Relaxed structures: CdPSe2S

In a sheet of CdPSe2S, one Se atom in 12 was replaced by Br or Sb. All runs used one cell of 30 atoms, in which the atoms and the in-plane lattice relaxed.

A sheet of CdPSe2S, relaxed in r2SCAN (our DFT code):
30
Lattice="9.5958 5.648 0 -9.5958 5.648 0 0 0 16.6797" pbc="T T F"
Se 2.183 1.801 6.55
Se -1.015 3.847 6.55
Se 5.382 3.847 6.55
Se -1.015 7.449 6.55
Se 5.382 7.449 6.55
Se 2.183 9.495 6.55
S -4.39 5.648 6.697
S 2.007 5.648 6.697
S 8.404 5.648 6.697
P -6.348 5.648 7.214
P 0.05 5.648 7.214
P 6.447 5.648 7.214
Cd 0 1.885 8.34
Cd -3.199 3.763 8.34
Cd 3.199 3.763 8.34
Cd -3.199 7.533 8.34
Cd 3.199 7.533 8.34
Cd 0 9.411 8.34
P -6.447 5.648 9.466
P -0.05 5.648 9.466
P 6.348 5.648 9.466
S -8.404 5.648 9.983
S -2.007 5.648 9.983
S 4.39 5.648 9.983
Se -2.183 1.801 10.13
Se -5.382 3.847 10.13
Se 1.015 3.847 10.13
Se -5.382 7.449 10.13
Se 1.015 7.449 10.13
Se -2.183 9.495 10.13

A sheet of CdPSe2S, relaxed in PBEsol (our DFT code):
30
Lattice="9.4862 5.5818 0 -9.4862 5.5818 0 0 0 16.6797" pbc="T T F"
Se 2.149 1.803 6.549
Se -1.013 3.779 6.549
Se 5.311 3.779 6.549
Se -1.013 7.385 6.549
Se 5.311 7.385 6.549
Se 2.149 9.36 6.549
S -4.307 5.582 6.702
S 2.017 5.582 6.702
S 8.341 5.582 6.702
P -6.272 5.582 7.215
P 0.052 5.582 7.215
P 6.376 5.582 7.215
Cd 0 1.864 8.34
Cd -3.162 3.718 8.34
Cd 3.162 3.718 8.34
Cd -3.162 7.446 8.34
Cd 3.162 7.446 8.34
Cd 0 9.3 8.34
P -6.376 5.582 9.465
P -0.052 5.582 9.465
P 6.272 5.582 9.465
S -8.341 5.582 9.978
S -2.017 5.582 9.978
S 4.307 5.582 9.978
Se -2.149 1.803 10.131
Se -5.311 3.779 10.131
Se 1.013 3.779 10.131
Se -5.311 7.385 10.131
Se 1.013 7.385 10.131
Se -2.149 9.36 10.131

A sheet of CdPSe2S, relaxed in HSE06 (our DFT code):
30
Lattice="9.6021 5.6551 0 -9.6021 5.6551 0 0 0 16.6797" pbc="T T F"
Se 2.189 1.798 6.555
Se -1.011 3.857 6.555
Se 5.39 3.857 6.555
Se -1.011 7.454 6.555
Se 5.39 7.454 6.555
Se 2.189 9.512 6.555
S -4.398 5.655 6.703
S 2.003 5.655 6.703
S 8.405 5.655 6.703
P -6.353 5.655 7.222
P 0.048 5.655 7.222
P 6.45 5.655 7.222
Cd 0 1.887 8.34
Cd -3.201 3.768 8.34
Cd 3.201 3.768 8.34
Cd -3.201 7.542 8.34
Cd 3.201 7.542 8.34
Cd 0 9.423 8.34
P -6.45 5.655 9.457
P -0.048 5.655 9.457
P 6.353 5.655 9.457
S -8.405 5.655 9.976
S -2.003 5.655 9.976
S 4.398 5.655 9.976
Se -2.189 1.798 10.125
Se -5.39 3.857 10.125
Se 1.011 3.857 10.125
Se -5.39 7.454 10.125
Se 1.011 7.454 10.125
Se -2.189 9.512 10.125

A sheet of CdPSe2S, relaxed in LDA (CP2K):
30
Lattice="9.4061 5.5389 0 -9.4061 5.5389 0 0 0 16.6797" pbc="T T F"
Se 2.117 1.796 6.553
Se -1.018 3.743 6.553
Se 5.252 3.743 6.553
Se -1.018 7.335 6.553
Se 5.252 7.335 6.553
Se 2.117 9.281 6.553
S -4.27 5.539 6.697
S 2.001 5.539 6.697
S 8.272 5.539 6.697
P -6.219 5.539 7.219
P 0.052 5.539 7.219
P 6.323 5.539 7.219
Cd 0 1.862 8.34
Cd -3.135 3.677 8.34
Cd 3.135 3.677 8.34
Cd -3.135 7.401 8.34
Cd 3.135 7.401 8.34
Cd 0 9.216 8.34
P -6.323 5.539 9.461
P -0.052 5.539 9.461
P 6.219 5.539 9.461
S -8.272 5.539 9.983
S -2.001 5.539 9.983
S 4.27 5.539 9.983
Se -2.117 1.796 10.126
Se -5.252 3.743 10.126
Se 1.018 3.743 10.126
Se -5.252 7.335 10.126
Se 1.018 7.335 10.126
Se -2.117 9.281 10.126

Br substituting for Se in a sheet of CdPSe2S, 1 in 12, relaxed in r2SCAN (our DFT code):
30
Lattice="9.5927 5.6292 0 -9.6805 5.7784 0 0 0 16.6797" pbc="T T F"
Se 5.384 3.895 6.473
Se -1.045 7.478 6.502
Se 2.106 9.553 6.513
Se 2.178 1.769 6.553
S -4.478 5.722 6.62
Se 5.336 7.499 6.552
Se -1.02 3.878 6.734
S 8.386 5.683 6.658
S 1.942 5.687 6.888
P -6.422 5.727 7.166
P 6.429 5.709 7.184
P -0.029 5.727 7.396
Cd -3.282 7.678 8.172
Cd -0.109 9.503 8.249
Cd 3.291 3.728 8.28
Cd 0.028 1.811 8.394
Cd -3.257 3.866 8.365
Cd 3.102 7.596 8.387
P -6.505 5.718 9.418
P 6.338 5.68 9.434
P -0.257 5.836 9.63
S 4.381 5.665 9.949
S -8.454 5.674 9.957
S -2.257 5.929 9.963
Se -2.191 1.856 10.113
Se -5.439 3.914 10.098
Se -5.393 7.505 10.074
Se -2.287 9.643 10.06
Br 1.347 3.534 10.243
Se 0.857 7.65 10.168

Br substituting for Se in a sheet of CdPSe2S, 1 in 12, relaxed in PBEsol (our DFT code):
30
Lattice="9.4919 5.5718 0 -9.5619 5.6907 0 0 0 16.6797" pbc="T T F"
Se 5.343 3.836 6.451
Se -1.034 7.381 6.494
Se 2.109 9.4 6.516
Se 2.126 1.764 6.56
S -4.386 5.649 6.626
Se 5.254 7.441 6.565
Se -0.99 3.786 6.743
S 8.332 5.647 6.662
S 1.962 5.63 6.891
P -6.337 5.643 7.17
P 6.367 5.656 7.182
P -0.013 5.643 7.413
Cd 3.266 3.687 8.235
Cd -3.227 7.586 8.169
Cd -0.099 9.381 8.206
Cd 0.026 1.784 8.431
Cd -3.214 3.823 8.357
Cd 3.07 7.503 8.428
P -6.428 5.638 9.421
P 6.271 5.611 9.43
P -0.243 5.736 9.651
S 4.306 5.574 9.939
S -8.384 5.573 9.954
S -2.264 5.85 9.951
Se -2.22 9.491 10.048
Se -2.178 1.854 10.121
Se -5.351 3.845 10.112
Se -5.321 7.438 10.069
Br 1.371 3.496 10.243
Se 0.836 7.59 10.157

Br substituting for Se in a sheet of CdPSe2S, 1 in 12, relaxed in HSE06 (our DFT code):
30
Lattice="9.597 5.6438 0 -9.6792 5.7836 0 0 0 16.6797" pbc="T T F"
Se 5.39 3.909 6.479
Se -1.038 7.483 6.508
Se 2.116 9.578 6.519
Se 2.18 1.767 6.56
S -4.481 5.729 6.626
Se 5.346 7.51 6.557
Se -1.012 3.892 6.744
S 8.384 5.699 6.662
S 1.943 5.701 6.894
P -6.423 5.735 7.175
P 6.429 5.719 7.191
P -0.024 5.739 7.403
Cd -3.281 7.682 8.172
Cd -0.108 9.525 8.241
Cd 3.291 3.733 8.282
Cd 0.026 1.808 8.398
Cd -3.252 3.87 8.366
Cd 3.111 7.612 8.387
P -6.501 5.727 9.41
P 6.342 5.687 9.424
P -0.241 5.854 9.623
S 4.387 5.674 9.94
S -8.446 5.681 9.953
S -2.236 5.932 9.965
Se -2.199 1.844 10.108
Se -5.437 3.927 10.09
Se -5.396 7.512 10.068
Se -2.287 9.658 10.051
Br 1.329 3.554 10.236
Se 0.858 7.669 10.162

Br substituting for Se in a sheet of CdPSe2S, 1 in 12, relaxed in LDA (CP2K):
30
Lattice="9.4187 5.526 0 -9.4839 5.6367 0 0 0 16.6797" pbc="T T F"
Se 5.3 3.8 6.441
Se -1.03 7.323 6.499
Se 2.082 9.309 6.528
Se 2.093 1.756 6.562
S -4.35 5.596 6.627
Se 5.201 7.39 6.573
Se -0.996 3.742 6.739
S 8.272 5.596 6.655
S 1.95 5.575 6.881
P -6.284 5.591 7.178
P 6.322 5.612 7.183
P -0.009 5.587 7.415
Cd 3.249 3.641 8.213
Cd -3.197 7.534 8.167
Cd -0.092 9.278 8.222
Cd 0.022 1.779 8.422
Cd -3.189 3.772 8.366
Cd 3.049 7.448 8.432
P -6.379 5.594 9.421
P 6.223 5.565 9.423
P -0.241 5.666 9.646
S 4.273 5.523 9.937
S -8.321 5.535 9.96
S -2.248 5.801 9.95
Se -2.188 9.398 10.045
Se -2.145 1.846 10.117
Se -5.303 3.808 10.117
Se -5.266 7.392 10.061
Se 0.852 7.511 10.157
Br 1.375 3.474 10.257

Sb substituting for Se in a sheet of CdPSe2S, 1 in 12, relaxed in r2SCAN (our DFT code):
30
Lattice="9.5062 5.5894 0 -9.618 5.779 0 0 0 16.6797" pbc="T T F"
Se 2.224 1.727 6.449
Se -1.075 3.922 6.531
Se -1.078 7.524 6.541
Se 2.078 9.501 6.521
Se 5.278 3.838 6.596
Se 5.3 7.433 6.57
S 8.315 5.621 6.72
S -4.399 5.702 6.665
S 1.924 5.693 6.701
P -6.357 5.712 7.165
P -0.028 5.718 7.237
P 6.358 5.639 7.257
Cd 0.045 1.938 8.234
Cd 3.07 3.732 8.329
Cd -3.217 3.833 8.345
Cd 3.098 7.545 8.328
Cd -3.264 7.626 8.298
Cd -0.09 9.478 8.334
P -6.46 5.716 9.421
P 6.274 5.637 9.508
P -0.145 5.711 9.498
S -8.412 5.743 9.944
S 4.308 5.657 10.021
S -2.125 5.763 9.958
Se -2.145 1.882 10.134
Se -5.409 3.91 10.108
Se -5.405 7.508 10.106
Se 0.933 7.524 10.127
Se -2.283 9.608 10.146
Sb 1.009 3.686 10.399

Sb substituting for Se in a sheet of CdPSe2S, 1 in 12, relaxed in PBEsol (our DFT code):
30
Lattice="9.3786 5.5085 0 -9.5021 5.7177 0 0 0 16.6797" pbc="T T F"
Se 2.225 1.723 6.417
Se -1.111 3.876 6.515
Se -1.064 7.471 6.549
Se 2.013 9.355 6.538
Se 5.177 3.767 6.599
Se 5.23 7.365 6.578
S 8.233 5.51 6.719
S -4.307 5.607 6.682
S 1.922 5.613 6.7
P -6.274 5.641 7.17
P -0.035 5.65 7.244
P 6.273 5.56 7.266
Cd 0.041 1.926 8.137
Cd 3.012 3.693 8.328
Cd 3.054 7.443 8.323
Cd -3.231 7.534 8.277
Cd -3.179 3.783 8.394
Cd -0.097 9.356 8.384
P -6.39 5.665 9.424
P -0.15 5.62 9.505
P 6.189 5.564 9.516
S -8.35 5.73 9.934
S 4.21 5.586 10.018
S -2.137 5.71 9.959
Se -2.057 1.888 10.126
Se -5.361 3.851 10.131
Se 0.944 7.428 10.138
Se -5.333 7.461 10.1
Se -2.272 9.46 10.156
Sb 0.972 3.556 10.367

Sb substituting for Se in a sheet of CdPSe2S, 1 in 12, relaxed in HSE06 (our DFT code):
30
Lattice="9.5052 5.5859 0 -9.6292 5.796 0 0 0 16.6797" pbc="T T F"
Se 2.243 1.718 6.44
Se -1.089 3.945 6.531
Se 2.07 9.513 6.533
Se 5.278 3.844 6.601
Se 5.303 7.434 6.579
Se -1.074 7.535 6.554
S 8.305 5.608 6.719
S -4.409 5.709 6.676
S 1.913 5.697 6.714
P -6.365 5.722 7.176
P 6.353 5.64 7.266
P -0.037 5.728 7.251
Cd 0.039 1.937 8.178
Cd 3.068 3.728 8.325
Cd 3.092 7.548 8.331
Cd -3.275 7.64 8.295
Cd -3.224 3.842 8.361
Cd -0.094 9.487 8.355
P -6.47 5.734 9.415
P 6.278 5.641 9.501
P -0.154 5.712 9.494
S -8.42 5.773 9.935
S 4.315 5.661 10.018
S -2.131 5.776 9.954
Se -2.133 1.886 10.124
Se -5.43 3.93 10.108
Se -5.421 7.525 10.1
Se 0.928 7.514 10.133
Se -2.3 9.63 10.145
Sb 0.981 3.67 10.385

Sb substituting for Se in a sheet of CdPSe2S, 1 in 12, relaxed in LDA (CP2K):
30
Lattice="9.3051 5.4713 0 -9.4219 5.6691 0 0 0 16.6797" pbc="T T F"
Se 2.187 1.717 6.427
Se -1.103 3.828 6.53
Se -1.06 7.411 6.542
Se 1.991 9.278 6.541
Se 5.127 3.732 6.597
Se 5.178 7.318 6.579
S 8.173 5.478 6.719
S -4.268 5.562 6.677
S 1.916 5.564 6.702
P -6.219 5.594 7.175
P -0.027 5.601 7.248
P 6.225 5.519 7.267
Cd 0.047 1.926 8.168
Cd 2.988 3.643 8.329
Cd 3.034 7.403 8.324
Cd -3.194 7.488 8.271
Cd -3.151 3.736 8.392
Cd -0.098 9.274 8.372
P -6.336 5.619 9.419
P 6.135 5.521 9.508
P -0.146 5.586 9.501
S -8.282 5.677 9.937
S 4.171 5.544 10.018
S -2.119 5.667 9.96
Se -2.039 1.876 10.124
Se -5.301 3.814 10.127
Se -5.271 7.408 10.09
Se 0.945 7.392 10.129
Se -2.238 9.377 10.147
Sb 0.984 3.552 10.375
